Relaxed structures from a DFT study of the gas-phase ligand exchange ScCl3 + Al(C2H5)3 → Sc(C2H5)Cl2 + Al(C2H5)2Cl

They can include metastable forms and fragments. Learned potentials proposed many of the starting structures.

A free molecule (2 C, 2 Cl, 5 H and 1 Sc atoms, singlet), relaxed in ωB97X-D3(BJ):
10
pbc="F F F"
Sc -0.977 -0.543 0.946
C 0.875 -0.546 -0.068
H 1.772 -0.374 0.544
H 1.045 -1.371 -0.776
C 0.37 0.723 -0.749
H 0.249 0.631 -1.838
H -0.675 1.052 -0.423
H 0.968 1.619 -0.527
Cl -0.975 0.554 2.973
Cl -2.652 -1.747 -0.082

An intermediate (1 Al, 6 C, 3 Cl, 15 H and 1 Sc atoms, singlet), relaxed in ωB97X-D3(BJ):
26
pbc="F F F"
Sc -2.153 1.272 0.607
Cl -1.726 3.287 1.6
Cl -4.26 0.439 0.895
Cl -1.548 1.488 -1.721
Al 0.209 0.278 -0.802
C -0.782 -0.535 0.873
H -1.655 -1.185 0.665
H 0.072 -1.231 0.784
C -0.805 -0.064 2.343
H -0.887 -0.914 3.036
H -1.674 0.568 2.641
H 0.089 0.522 2.594
C 1.515 1.566 -0.131
H 1.026 2.314 0.52
H 1.923 2.146 -0.978
C 2.66 0.873 0.629
H 3.202 0.159 -0.015
H 3.407 1.586 1.017
H 2.293 0.298 1.497
C 0.536 -1.192 -2.044
H 0.878 -0.761 -3.003
H 1.391 -1.793 -1.68
C -0.681 -2.099 -2.286
H -0.477 -2.893 -3.024
H -1.006 -2.603 -1.36
H -1.546 -1.526 -2.657

An intermediate (1 Al, 6 C, 3 Cl, 15 H and 1 Sc atoms, singlet), relaxed in ωB97X-D3(BJ):
26
pbc="F F F"
Sc 0.589 2.183 0.016
Cl -1.743 1.639 0.28
Cl 1.241 3.19 1.965
Cl 0.995 3.446 -1.84
Al -0.789 -0.467 0.045
C 1.117 0.072 -0.664
H 1.141 0.546 -1.667
H 1.114 -1.004 -0.915
C 2.437 0.346 0.083
H 3.313 0.116 -0.542
H 2.493 -0.236 1.012
H 2.62 1.4 0.399
C -1.723 -1.258 -1.477
H -1.353 -2.289 -1.638
H -2.786 -1.379 -1.197
C -1.618 -0.452 -2.781
H -2.206 -0.895 -3.603
H -0.576 -0.385 -3.139
H -1.976 0.582 -2.65
C -0.615 -1.225 1.838
H 0.077 -2.088 1.78
H -1.587 -1.662 2.131
C -0.138 -0.247 2.924
H -0.833 0.6 3.042
H -0.04 -0.725 3.912
H 0.846 0.193 2.689
